Relaxed structures from a DFT study of a vacancy of Se beside a vacancy of Se across the layer in free-standing monolayer 1T-HfSe2

They can include metastable forms and reference structures, such as a clean host or a free molecule. Learned potentials proposed many of the starting structures, and made any amorphous part.

A slab (Hf36Se70, charge +1, net moment 1 μB), relaxed in r2SCAN+rVV10:
106
Lattice="22.5286 0 0 -11.2643 19.5103 0 0 0 19" pbc="T T F"
Se 18.639 4.413 7.799
Se 9.386 1.107 7.939
Se 13.133 1.109 7.923
Se 16.887 1.109 7.882
Se 3.794 4.328 7.934
Se 14.984 4.361 7.944
Se -1.904 7.583 7.882
Se 1.899 7.573 7.906
Se 5.66 7.578 7.937
Se 16.857 7.606 7.944
Se -3.781 10.834 7.924
Se -0.002 10.833 7.881
Se 3.777 10.829 7.908
Se 7.531 10.828 7.942
Se -5.653 14.08 7.94
Se -1.883 14.083 7.905
Se 1.885 14.087 7.878
Se 5.653 14.077 7.909
Se 9.409 14.072 7.938
Se -3.754 17.342 7.947
Se 3.759 17.347 7.882
Se 7.532 17.33 7.907
Se 11.29 17.312 7.935
Se 0.004 17.351 7.905
Se 5.582 1.048 8.048
Se 20.776 1.103 7.985
Se 0.046 4.217 7.985
Se 7.492 4.327 7.997
Se 11.245 4.349 7.967
Se 9.382 7.584 7.988
Se 13.122 7.599 7.976
Se 11.265 10.846 7.989
Se 14.998 10.85 7.967
Se 13.141 14.11 7.998
Se -7.504 17.404 8.048
Hf 20.391 3.402 9.246
Hf 18.708 0.002 9.413
Hf -0.035 6.56 9.412
Hf -1.874 9.778 9.446
Hf 1.875 9.778 9.436
Hf 0.015 13.009 9.446
Hf 1.883 16.244 9.447
Hf 5.611 16.249 9.438
Hf 3.736 19.496 9.447
Hf 13.107 3.262 9.518
Hf 16.786 3.261 9.5
Hf 2.02 3.502 9.499
Hf 14.986 6.522 9.537
Hf 3.817 6.611 9.499
Hf 18.71 6.594 9.5
Hf 5.648 9.784 9.499
Hf 9.391 9.753 9.549
Hf 16.87 9.78 9.518
Hf -3.728 12.982 9.481
Hf 3.75 13.009 9.451
Hf 7.492 12.979 9.5
Hf -5.568 16.167 9.499
Hf -1.844 16.24 9.462
Hf 9.325 16.151 9.5
Hf 11.119 19.262 9.499
Hf -3.644 19.501 9.499
Hf 0.035 19.499 9.481
Hf 5.697 3.25 9.586
Hf 9.405 3.266 9.552
Hf 7.53 6.513 9.561
Hf 11.259 6.517 9.553
Hf 13.128 9.753 9.553
Hf 11.266 12.984 9.563
Hf 15.016 12.984 9.553
Hf -9.352 16.203 9.586
Hf -7.248 19.359 9.751
Se 3.63 2.149 11.012
Se 18.825 2.204 10.95
Se -1.882 5.357 10.95
Se 0.001 8.652 11.001
Se -1.856 11.912 11.034
Se 1.876 11.916 11.01
Se 0.019 15.163 11.021
Se 3.759 15.178 11.011
Se 1.897 18.413 11.034
Se 5.649 18.435 11.002
Se -9.433 18.546 11.011
Se 7.52 2.143 11.115
Se 11.273 2.143 11.075
Se 15.02 2.145 11.057
Se 1.852 5.449 11.067
Se 5.609 5.431 11.092
Se 9.382 5.415 11.119
Se 13.138 5.411 11.094
Se 16.897 5.42 11.054
Se -3.734 8.682 11.057
Se 3.731 8.691 11.057
Se 7.489 8.686 11.09
Se 11.257 8.675 11.118
Se 15.025 8.679 11.094
Se -5.606 11.928 11.075
Se 5.611 11.934 11.061
Se 9.364 11.933 11.09
Se 13.143 11.929 11.12
Se -7.483 15.179 11.115
Se -3.716 15.157 11.055
Se 7.48 15.185 11.058
Se 11.243 15.189 11.093
Se -1.842 18.402 11.055
Se 9.348 18.435 11.067
Se -5.498 18.349 11.201

A slab (Hf36Se70, charge +2, net moment 2 μB), relaxed in HSE06:
106
Lattice="22.623 0 0 -11.3115 19.5921 0 0 0 19" pbc="T T F"
Se 18.709 4.438 7.799
Se 9.425 1.116 7.943
Se 13.186 1.118 7.922
Se 16.956 1.12 7.88
Se 3.809 4.347 7.939
Se 15.041 4.383 7.948
Se -1.916 7.612 7.885
Se 1.906 7.6 7.91
Se 5.684 7.608 7.946
Se 16.922 7.64 7.949
Se -3.8 10.879 7.924
Se -0.005 10.876 7.875
Se 3.794 10.871 7.907
Se 7.562 10.872 7.947
Se -5.68 14.137 7.943
Se -1.894 14.141 7.9
Se 1.891 14.146 7.873
Se 5.678 14.135 7.905
Se 9.45 14.13 7.944
Se -3.773 17.417 7.943
Se 0.002 17.427 7.899
Se 3.774 17.423 7.873
Se 7.566 17.405 7.905
Se 11.335 17.38 7.929
Se 20.865 1.113 7.987
Se 0.047 4.228 7.998
Se 7.521 4.346 8.004
Se 11.288 4.371 7.973
Se 9.42 7.616 8
Se 13.173 7.633 7.986
Se 11.311 10.891 7.999
Se 15.056 10.896 7.974
Se 13.193 14.171 8.003
Se 5.605 1.053 8.052
Se -7.534 17.478 8.051
Hf 20.464 3.423 9.249
Hf 18.785 0.006 9.406
Hf -0.038 6.585 9.413
Hf -1.883 9.818 9.445
Hf 1.88 9.819 9.431
Hf 0.013 13.064 9.438
Hf 3.765 13.065 9.442
Hf 1.89 16.314 9.436
Hf 5.633 16.32 9.427
Hf 3.752 19.579 9.442
Hf 13.16 3.276 9.521
Hf 16.849 3.278 9.501
Hf 2.034 3.518 9.509
Hf 3.834 6.639 9.503
Hf 15.047 6.551 9.546
Hf 18.782 6.627 9.502
Hf 5.673 9.825 9.501
Hf 16.939 9.823 9.523
Hf -3.743 13.035 9.479
Hf 7.525 13.033 9.5
Hf -5.587 16.231 9.498
Hf 9.364 16.218 9.498
Hf -1.851 16.306 9.454
Hf 11.165 19.337 9.49
Hf -3.653 19.58 9.499
Hf 0.037 19.581 9.478
Hf 5.725 3.26 9.594
Hf 9.445 3.279 9.558
Hf 7.565 6.538 9.573
Hf 11.307 6.544 9.563
Hf 9.433 9.793 9.559
Hf 13.183 9.794 9.564
Hf 11.317 13.039 9.571
Hf 15.079 13.039 9.557
Hf -9.387 16.272 9.591
Hf -7.269 19.437 9.753
Se 18.902 2.212 10.948
Se 3.645 2.153 11.015
Se -1.893 5.38 10.951
Se 0.004 8.687 11
Se -1.859 11.962 11.027
Se 1.886 11.966 11.002
Se 0.023 15.225 11.014
Se 3.777 15.241 11
Se 1.909 18.486 11.025
Se 5.677 18.511 10.995
Se -9.473 18.629 11.005
Se 7.553 2.145 11.12
Se 11.322 2.147 11.077
Se 15.083 2.149 11.058
Se 9.423 5.434 11.127
Se 13.194 5.431 11.101
Se 16.969 5.44 11.057
Se 1.862 5.476 11.071
Se 5.632 5.452 11.096
Se -3.747 8.72 11.06
Se 3.747 8.727 11.058
Se 7.519 8.722 11.095
Se 11.305 8.711 11.129
Se 15.091 8.716 11.101
Se -5.626 11.979 11.078
Se 5.634 11.986 11.053
Se 9.403 11.986 11.094
Se 13.201 11.981 11.126
Se -7.509 15.246 11.118
Se -3.726 15.218 11.052
Se 7.513 15.25 11.055
Se 11.29 15.256 11.093
Se -1.845 18.475 11.052
Se 9.389 18.51 11.06
Se -5.513 18.421 11.201

A slab (Hf36Se70, charge +2), relaxed in HSE06:
106
Lattice="22.623 0 0 -11.3115 19.5921 0 0 0 19" pbc="T T F"
Se 18.746 4.416 7.799
Se 13.183 1.112 7.927
Se 16.959 1.115 7.885
Se 20.836 1.081 7.915
Se 0.055 4.275 7.914
Se 15.055 4.377 7.945
Se -1.913 7.614 7.885
Se 1.914 7.591 7.9
Se 16.934 7.631 7.945
Se -3.797 10.885 7.927
Se -0.001 10.875 7.883
Se 3.792 10.867 7.91
Se -1.898 14.148 7.909
Se 1.891 14.146 7.884
Se 5.682 14.14 7.911
Se -0.005 17.427 7.908
Se 3.778 17.421 7.882
Se 7.581 17.405 7.9
Se 9.405 1.111 7.962
Se 3.762 4.28 7.973
Se 7.51 4.339 8.015
Se 11.289 4.368 7.983
Se 5.664 7.587 7.96
Se 9.416 7.616 8.003
Se 13.174 7.632 7.992
Se 7.557 10.875 7.959
Se 11.309 10.895 8.003
Se 15.058 10.897 7.984
Se -5.686 14.157 7.962
Se 9.458 14.159 7.96
Se 13.194 14.184 8.015
Se -3.789 17.426 7.96
Se 11.371 17.461 7.975
Se 5.567 1.055 8.073
Se -7.556 17.51 8.073
Hf 20.552 3.373 9.212
Hf 18.835 0.009 9.394
Hf -0.016 6.542 9.394
Hf -1.875 9.802 9.445
Hf 1.878 9.802 9.438
Hf 0.01 13.063 9.443
Hf 3.769 13.062 9.446
Hf 1.889 16.318 9.442
Hf 5.648 16.33 9.438
Hf 3.77 19.58 9.444
Hf 1.935 3.337 9.497
Hf 13.167 3.273 9.517
Hf 16.89 3.27 9.485
Hf 15.061 6.544 9.537
Hf 3.795 6.574 9.503
Hf 18.81 6.595 9.486
Hf 5.661 9.806 9.502
Hf 16.946 9.818 9.517
Hf -3.752 13.042 9.486
Hf 7.534 13.052 9.502
Hf -5.618 16.268 9.518
Hf -1.867 16.316 9.466
Hf 9.401 16.284 9.504
Hf 11.273 19.514 9.502
Hf -3.7 19.588 9.518
Hf 0.026 19.585 9.485
Hf 5.677 3.258 9.61
Hf 9.426 3.278 9.558
Hf 7.549 6.53 9.566
Hf 11.306 6.541 9.561
Hf 9.425 9.797 9.557
Hf 13.185 9.796 9.561
Hf 11.317 13.056 9.566
Hf 15.071 13.056 9.558
Hf -9.409 16.313 9.61
Hf -7.369 19.494 9.789
Se 18.937 2.214 10.929
Se -1.875 5.351 10.93
Se 15.101 2.155 11.041
Se 1.825 5.392 11.026
Se 16.982 5.433 11.042
Se -3.743 8.703 11.042
Se 0 8.673 10.989
Se 3.737 8.7 11.045
Se -1.864 11.962 11.019
Se 1.885 11.963 11.001
Se 5.637 11.983 11.045
Se 0.02 15.227 11.011
Se 3.779 15.244 11.001
Se 7.53 15.271 11.045
Se 1.906 18.491 11.018
Se 5.686 18.521 10.988
Se 9.439 18.58 11.029
Se 3.68 2.19 11.096
Se 7.55 2.151 11.119
Se 11.323 2.154 11.075
Se 9.418 5.438 11.121
Se 13.199 5.431 11.094
Se 5.617 5.455 11.104
Se 7.514 8.719 11.093
Se 11.304 8.712 11.119
Se 15.093 8.711 11.094
Se -5.63 11.974 11.076
Se 9.403 11.991 11.094
Se 13.197 11.983 11.121
Se -7.514 15.243 11.119
Se -3.74 15.229 11.057
Se 11.281 15.266 11.105
Se -1.861 18.482 11.057
Se -9.482 18.575 11.097
Se -5.558 18.447 11.201

A slab (Hf36Se70, charge +1, net moment 3 μB), relaxed in HSE06:
106
Lattice="22.623 0 0 -11.3115 19.5921 0 0 0 19" pbc="T T F"
Se 18.714 4.434 7.797
Se 9.425 1.111 7.941
Se 13.188 1.113 7.925
Se 16.957 1.112 7.884
Se 3.813 4.352 7.929
Se 15.046 4.379 7.943
Se -1.91 7.615 7.886
Se 1.908 7.606 7.906
Se 5.685 7.612 7.937
Se 16.927 7.638 7.944
Se -3.796 10.88 7.926
Se 0 10.878 7.886
Se 3.793 10.875 7.91
Se 7.561 10.873 7.936
Se -5.676 14.139 7.942
Se -1.89 14.141 7.908
Se 1.893 14.145 7.883
Se 5.676 14.135 7.909
Se 9.448 14.128 7.937
Se -3.771 17.415 7.947
Se 0.005 17.423 7.908
Se 3.776 17.418 7.885
Se 7.563 17.402 7.904
Se 11.334 17.377 7.926
Se 5.606 1.052 8.047
Se 20.866 1.111 7.993
Se 0.046 4.23 7.997
Se 7.523 4.346 7.995
Se 11.29 4.367 7.964
Se 9.42 7.615 7.984
Se 13.177 7.631 7.976
Se 11.312 10.892 7.983
Se 15.06 10.897 7.964
Se 13.195 14.169 7.995
Se -7.533 17.476 8.048
Hf 20.469 3.421 9.251
Hf -0.029 6.587 9.418
Hf 1.889 9.817 9.442
Hf 5.64 16.313 9.441
Hf 3.755 19.576 9.448
Hf 7.477 19.589 9.415
Hf 13.16 3.277 9.517
Hf 16.855 3.274 9.5
Hf 2.038 3.527 9.502
Hf 11.302 6.548 9.549
Hf 3.835 6.643 9.501
Hf 15.048 6.55 9.537
Hf 18.789 6.624 9.5
Hf -1.879 9.817 9.45
Hf 5.673 9.827 9.5
Hf 9.426 9.797 9.544
Hf 13.177 9.796 9.549
Hf 16.938 9.823 9.518
Hf -3.742 13.036 9.484
Hf 7.523 13.032 9.5
Hf 0.019 13.062 9.451
Hf 3.77 13.062 9.456
Hf -5.593 16.234 9.5
Hf 9.361 16.215 9.5
Hf -1.852 16.307 9.463
Hf 1.894 16.31 9.45
Hf 11.16 19.329 9.497
Hf -3.659 19.584 9.5
Hf 0.036 19.58 9.482
Hf 5.719 3.269 9.585
Hf 9.441 3.282 9.551
Hf 7.556 6.546 9.559
Hf 11.307 13.041 9.558
Hf 15.075 13.041 9.551
Hf 13.225 16.27 9.584
Hf -7.274 19.439 9.75
Se 3.643 2.156 11.009
Se 18.9 2.214 10.952
Se -1.894 5.382 10.953
Se 0.001 8.688 11.006
Se -1.864 11.962 11.037
Se 1.884 11.966 11.017
Se 0.019 15.227 11.024
Se 3.776 15.243 11.016
Se 1.906 18.491 11.036
Se 5.673 18.513 11.005
Se -9.474 18.627 11.005
Se 7.551 2.154 11.116
Se 11.319 2.153 11.074
Se 15.082 2.155 11.058
Se 9.42 5.44 11.114
Se 13.191 5.435 11.092
Se 16.966 5.443 11.053
Se 1.863 5.479 11.074
Se 5.633 5.456 11.096
Se -3.752 8.719 11.059
Se 3.748 8.73 11.063
Se 7.52 8.723 11.091
Se 11.302 8.713 11.117
Se 15.085 8.717 11.092
Se -5.631 11.979 11.075
Se 5.634 11.985 11.063
Se 9.403 11.983 11.091
Se 13.196 11.98 11.115
Se -7.516 15.242 11.116
Se -3.732 15.221 11.057
Se 7.51 15.246 11.063
Se 11.288 15.252 11.095
Se -1.85 18.479 11.056
Se 9.383 18.506 11.071
Se -5.519 18.425 11.203

A slab (Hf36Se70, net moment 4 μB), relaxed in HSE06:
106
Lattice="22.623 0 0 -11.3115 19.5921 0 0 0 19" pbc="T T F"
Se 18.715 4.433 7.803
Se 9.427 1.11 7.94
Se 13.19 1.111 7.919
Se 16.955 1.114 7.889
Se 3.811 4.349 7.929
Se 15.047 4.379 7.934
Se -1.913 7.618 7.888
Se 1.906 7.606 7.903
Se 5.682 7.613 7.937
Se 16.928 7.638 7.933
Se -3.794 10.88 7.919
Se -0.002 10.88 7.895
Se 3.791 10.876 7.911
Se 7.56 10.875 7.937
Se -5.674 14.14 7.94
Se -1.888 14.141 7.909
Se 1.891 14.147 7.894
Se 5.674 14.137 7.911
Se 9.445 14.131 7.937
Se -3.768 17.414 7.95
Se 0.007 17.422 7.909
Se 3.774 17.42 7.896
Se 7.563 17.404 7.903
Se 11.335 17.38 7.926
Se 5.609 1.052 8.037
Se 20.864 1.112 7.994
Se 0.044 4.232 7.996
Se 7.524 4.346 7.986
Se 11.291 4.367 7.958
Se 9.419 7.615 7.971
Se 13.177 7.631 7.969
Se 11.312 10.894 7.971
Se 15.061 10.897 7.958
Se 13.196 14.169 7.985
Se -7.532 17.474 8.038
Hf 20.469 3.421 9.261
Hf 18.786 -0.001 9.422
Hf -0.031 6.589 9.421
Hf 1.887 9.816 9.448
Hf 5.64 16.316 9.448
Hf 9.445 3.276 9.544
Hf 13.161 3.275 9.513
Hf 16.854 3.277 9.499
Hf 2.036 3.522 9.502
Hf 11.304 6.544 9.54
Hf 3.833 6.637 9.5
Hf 15.049 6.55 9.529
Hf 18.786 6.624 9.498
Hf -1.885 9.817 9.456
Hf 5.673 9.824 9.5
Hf 9.43 9.795 9.537
Hf 13.182 9.796 9.539
Hf 16.941 9.822 9.513
Hf -3.744 13.035 9.487
Hf 7.525 13.034 9.5
Hf 15.082 13.04 9.543
Hf 0.016 13.061 9.461
Hf 3.768 13.063 9.463
Hf -5.589 16.234 9.502
Hf 9.365 16.22 9.5
Hf -1.851 16.307 9.471
Hf 1.894 16.314 9.461
Hf 11.164 19.332 9.497
Hf -3.657 19.581 9.502
Hf 0.036 19.583 9.487
Hf 3.753 19.582 9.456
Hf 5.724 3.267 9.58
Hf 7.558 6.542 9.553
Hf 11.31 13.042 9.552
Hf -9.393 16.267 9.578
Hf -7.273 19.438 9.739
Se 3.646 2.154 11.009
Se 18.9 2.214 10.963
Se -1.893 5.384 10.962
Se 0.002 8.688 11.014
Se -1.863 11.961 11.042
Se 1.886 11.964 11.029
Se 0.021 15.227 11.031
Se 3.779 15.243 11.029
Se 1.907 18.491 11.042
Se 5.674 18.512 11.015
Se -9.47 18.624 11.006
Se 7.555 2.152 11.112
Se 11.32 2.154 11.081
Se 15.083 2.156 11.06
Se 9.424 5.437 11.105
Se 13.191 5.435 11.091
Se 16.965 5.444 11.05
Se 1.863 5.475 11.073
Se 5.635 5.454 11.098
Se -3.751 8.718 11.06
Se 3.753 8.727 11.062
Se 7.524 8.721 11.09
Se 11.307 8.711 11.106
Se 15.086 8.717 11.091
Se -5.632 11.978 11.08
Se 5.638 11.983 11.062
Se 9.407 11.982 11.089
Se 13.2 11.978 11.104
Se -7.512 15.239 11.111
Se -3.731 15.22 11.066
Se 7.516 15.245 11.063
Se 11.292 15.251 11.097
Se -1.85 18.479 11.066
Se 9.388 18.508 11.071
Se -5.519 18.425 11.197

A slab (Hf36Se70, charge -1, net moment 1 μB), relaxed in r2SCAN+rVV10:
106
Lattice="22.5286 0 0 -11.2643 19.5103 0 0 0 19" pbc="T T F"
Se 18.646 4.407 7.797
Se 9.392 1.096 7.928
Se 13.139 1.101 7.927
Se 16.892 1.097 7.891
Se 3.796 4.331 7.911
Se 11.252 4.342 7.941
Se 14.991 4.354 7.937
Se -1.899 7.588 7.878
Se 1.895 7.582 7.899
Se 5.661 7.584 7.916
Se 16.863 7.604 7.935
Se -3.774 10.835 7.925
Se 0 10.837 7.888
Se 3.775 10.836 7.912
Se 7.529 10.832 7.925
Se 15.006 10.85 7.947
Se -5.644 14.08 7.934
Se -1.877 14.082 7.917
Se 1.887 14.087 7.893
Se 5.649 14.08 7.922
Se 9.407 14.074 7.936
Se -3.746 17.334 7.947
Se 0.01 17.344 7.918
Se 3.763 17.342 7.899
Se 7.527 17.329 7.923
Se 11.288 17.309 7.937
Se 5.587 1.042 8.033
Se 20.776 1.1 8.006
Se 0.04 4.22 7.986
Se 7.5 4.325 7.973
Se 9.385 7.584 7.961
Se 13.13 7.596 7.954
Se 11.268 10.848 7.97
Se 13.143 14.107 7.991
Se -7.501 17.397 8.043
Hf 20.392 3.402 9.259
Hf -0.032 6.562 9.419
Hf 1.88 9.777 9.444
Hf 7.444 19.507 9.44
Hf 9.408 3.263 9.535
Hf 13.109 3.262 9.509
Hf 16.788 3.258 9.503
Hf 2.026 3.51 9.488
Hf 7.529 6.516 9.534
Hf 11.259 6.516 9.527
Hf 14.988 6.521 9.522
Hf 3.819 6.613 9.485
Hf 18.713 6.595 9.496
Hf -1.876 9.778 9.454
Hf 5.65 9.785 9.493
Hf 9.392 9.752 9.528
Hf 13.128 9.754 9.533
Hf 16.871 9.778 9.511
Hf -3.728 12.983 9.489
Hf 0.016 13.007 9.465
Hf 3.752 13.008 9.468
Hf 7.494 12.976 9.502
Hf 15.019 12.983 9.546
Hf 9.325 16.148 9.513
Hf -5.57 16.166 9.504
Hf -1.844 16.239 9.477
Hf 1.885 16.245 9.469
Hf 5.615 16.245 9.463
Hf 11.118 19.25 9.513
Hf -3.644 19.502 9.496
Hf 0.035 19.499 9.488
Hf 3.736 19.498 9.462
Hf 5.701 3.253 9.559
Hf 11.264 12.984 9.552
Hf -9.353 16.198 9.582
Hf -7.248 19.359 9.742
Se 3.633 2.151 10.996
Se 18.821 2.208 10.966
Se -1.884 5.365 10.957
Se 0.002 8.654 11.008
Se 1.877 11.912 11.027
Se 0.015 15.164 11.043
Se 3.759 15.176 11.035
Se 5.644 18.435 11.025
Se -9.424 18.54 11.015
Se 11.269 2.149 11.07
Se 7.518 2.153 11.108
Se 15.015 2.154 11.07
Se 5.618 5.432 11.074
Se 9.381 5.418 11.098
Se 13.134 5.416 11.08
Se 16.89 5.426 11.053
Se 1.857 5.453 11.063
Se -3.741 8.681 11.066
Se 3.737 8.688 11.06
Se 7.494 8.681 11.074
Se 11.256 8.673 11.103
Se 15.02 8.678 11.082
Se -5.61 11.926 11.075
Se -1.861 11.911 11.051
Se 5.615 11.929 11.07
Se 9.368 11.925 11.084
Se 13.142 11.924 11.11
Se -7.486 15.172 11.123
Se -3.719 15.157 11.065
Se 7.483 15.176 11.08
Se 11.248 15.177 11.099
Se -1.846 18.406 11.062
Se 1.892 18.418 11.056
Se 9.348 18.429 11.089
Se -5.501 18.354 11.203

A slab (Hf36Se70, charge -2), relaxed in r2SCAN+rVV10:
106
Lattice="22.5286 0 0 -11.2643 19.5103 0 0 0 19" pbc="T T F"
Se 18.668 4.398 7.801
Se 13.133 1.096 7.947
Se 16.898 1.093 7.899
Se 14.995 4.352 7.945
Se -1.883 7.583 7.897
Se 1.905 7.566 7.925
Se 16.871 7.602 7.944
Se -3.769 10.842 7.946
Se 0.007 10.833 7.91
Se 3.772 10.828 7.942
Se -1.88 14.091 7.941
Se 1.886 14.087 7.915
Se 5.652 14.084 7.943
Se -0.001 17.346 7.941
Se 3.765 17.341 7.912
Se 7.543 17.331 7.928
Se 9.369 1.092 7.962
Se 20.773 1.089 7.966
Se 0.058 4.227 7.967
Se 3.771 4.275 7.966
Se 7.494 4.325 8.008
Se 11.251 4.342 7.963
Se 5.641 7.563 7.958
Se 9.38 7.585 7.989
Se 13.129 7.597 7.971
Se 7.523 10.833 7.954
Se 11.265 10.85 7.991
Se 15.008 10.85 7.964
Se -5.648 14.104 7.964
Se 9.414 14.097 7.961
Se 13.144 14.112 8.011
Se -3.765 17.349 7.971
Se 11.325 17.36 7.968
Se 5.551 1.06 8.062
Se -7.529 17.426 8.064
Hf 20.441 3.373 9.244
Hf 18.764 0.004 9.44
Hf -0.007 6.512 9.438
Hf 1.987 3.32 9.499
Hf 13.114 3.257 9.521
Hf 16.812 3.252 9.496
Hf 11.26 6.513 9.548
Hf 14.998 6.517 9.532
Hf -3.796 6.577 9.494
Hf 3.79 6.556 9.527
Hf -1.868 9.764 9.471
Hf 1.876 9.759 9.476
Hf 5.642 9.77 9.521
Hf 13.133 9.756 9.549
Hf 16.879 9.778 9.521
Hf -3.738 12.997 9.509
Hf 0.01 13.007 9.488
Hf 3.753 13.009 9.489
Hf 7.502 12.993 9.522
Hf -5.604 16.219 9.538
Hf 9.36 16.204 9.53
Hf -1.862 16.251 9.505
Hf 1.882 16.252 9.488
Hf 5.629 16.26 9.479
Hf 11.261 19.384 9.499
Hf -3.705 19.508 9.536
Hf 0.018 19.503 9.509
Hf 3.753 19.499 9.473
Hf 5.68 3.248 9.605
Hf 9.396 3.26 9.556
Hf 7.521 6.507 9.562
Hf 9.391 9.754 9.551
Hf 11.268 12.997 9.565
Hf 15.018 12.997 9.558
Hf -9.359 16.221 9.608
Hf -7.396 19.446 9.753
Se 18.843 2.209 10.963
Se -1.877 5.34 10.961
Se -0.001 8.635 11.024
Se 1.877 11.911 11.046
Se 3.765 15.182 11.047
Se 5.663 18.447 11.027
Se 3.704 2.193 11.121
Se 7.525 2.155 11.141
Se 11.275 2.153 11.088
Se 15.031 2.158 11.074
Se 1.833 5.355 11.053
Se 5.616 5.437 11.116
Se 9.385 5.419 11.124
Se 13.142 5.415 11.092
Se 16.9 5.419 11.056
Se -3.738 8.667 11.073
Se 3.73 8.666 11.086
Se 7.495 8.681 11.099
Se 11.259 8.675 11.123
Se 15.025 8.675 11.093
Se -5.612 11.923 11.089
Se -1.865 11.91 11.065
Se 5.62 11.93 11.087
Se 9.372 11.931 11.101
Se 13.143 11.926 11.126
Se -7.489 15.17 11.144
Se -3.737 15.171 11.084
Se 0.011 15.169 11.062
Se 7.502 15.2 11.088
Se 11.243 15.182 11.118
Se -1.864 18.415 11.084
Se 1.894 18.424 11.066
Se -9.433 18.462 11.121
Se 9.422 18.499 11.055
Se -5.58 18.398 11.199

A slab (Hf36Se70, charge +1, net moment 1 μB), relaxed in HSE06:
106
Lattice="22.623 0 0 -11.3115 19.5921 0 0 0 19" pbc="T T F"
Se 18.749 4.414 7.804
Se 13.184 1.109 7.931
Se 16.959 1.112 7.888
Se 20.833 1.085 7.926
Se 0.049 4.276 7.923
Se 15.054 4.374 7.944
Se -1.91 7.616 7.887
Se 1.909 7.596 7.908
Se 16.935 7.633 7.944
Se -3.795 10.885 7.931
Se -0.001 10.877 7.888
Se 3.786 10.871 7.918
Se 7.552 10.879 7.948
Se -1.895 14.148 7.917
Se 1.891 14.147 7.891
Se 5.676 14.143 7.919
Se -0.003 17.425 7.917
Se 3.777 17.42 7.888
Se 7.573 17.407 7.909
Se 9.408 1.107 7.954
Se 3.76 4.283 7.965
Se 7.511 4.34 8.004
Se 11.29 4.366 7.968
Se 5.66 7.591 7.95
Se 9.414 7.617 7.991
Se 13.176 7.631 7.976
Se 11.307 10.897 7.991
Se 15.06 10.897 7.969
Se -5.681 14.156 7.955
Se 9.453 14.161 7.951
Se 13.193 14.183 8.004
Se -3.785 17.424 7.956
Se 11.367 17.461 7.968
Se 5.571 1.055 8.063
Se -7.555 17.506 8.064
Hf 20.55 3.375 9.228
Hf 18.832 0.01 9.409
Hf -0.018 6.544 9.407
Hf 1.879 9.802 9.449
Hf 5.649 16.329 9.45
Hf 1.94 3.339 9.495
Hf 9.428 3.279 9.549
Hf 13.167 3.273 9.515
Hf 16.887 3.269 9.49
Hf 11.305 6.541 9.549
Hf 15.058 6.544 9.531
Hf 3.796 6.577 9.503
Hf 18.808 6.598 9.489
Hf -1.875 9.803 9.454
Hf 5.662 9.808 9.501
Hf 9.426 9.796 9.545
Hf 13.184 9.796 9.549
Hf 16.945 9.818 9.514
Hf -3.752 13.042 9.489
Hf 0.01 13.062 9.455
Hf 3.77 13.062 9.458
Hf 7.534 13.05 9.502
Hf 15.071 13.054 9.55
Hf -5.618 16.266 9.515
Hf -1.865 16.315 9.473
Hf 1.89 16.318 9.455
Hf 9.4 16.281 9.505
Hf 11.274 19.507 9.503
Hf -3.698 19.589 9.516
Hf 0.026 19.586 9.489
Hf 3.769 19.58 9.454
Hf 5.681 3.257 9.598
Hf 7.548 6.53 9.555
Hf 11.316 13.056 9.556
Hf -9.406 16.309 9.599
Hf -7.371 19.495 9.776
Se 18.932 2.213 10.941
Se -1.877 5.356 10.941
Se 1.831 5.389 11.032
Se 16.978 5.436 11.046
Se 0.002 8.672 11
Se -1.866 11.961 11.033
Se 1.888 11.961 11.012
Se 0.018 15.228 11.028
Se 3.781 15.242 11.013
Se 1.905 18.492 11.033
Se 5.687 18.52 11
Se 9.443 18.576 11.036
Se 3.687 2.188 11.091
Se 7.55 2.154 11.119
Se 11.322 2.157 11.073
Se 15.097 2.159 11.053
Se 9.419 5.438 11.115
Se 13.198 5.434 11.087
Se 5.625 5.454 11.097
Se -3.747 8.704 11.052
Se 3.742 8.697 11.055
Se 7.52 8.716 11.085
Se 11.304 8.712 11.114
Se 15.09 8.711 11.087
Se -5.633 11.974 11.073
Se 5.643 11.98 11.054
Se 9.408 11.987 11.086
Se 13.197 11.981 11.115
Se -7.516 15.242 11.12
Se -3.742 15.227 11.06
Se 7.536 15.268 11.056
Se 11.287 15.259 11.098
Se -1.861 18.485 11.06
Se -9.477 18.57 11.092
Se -5.562 18.45 11.196
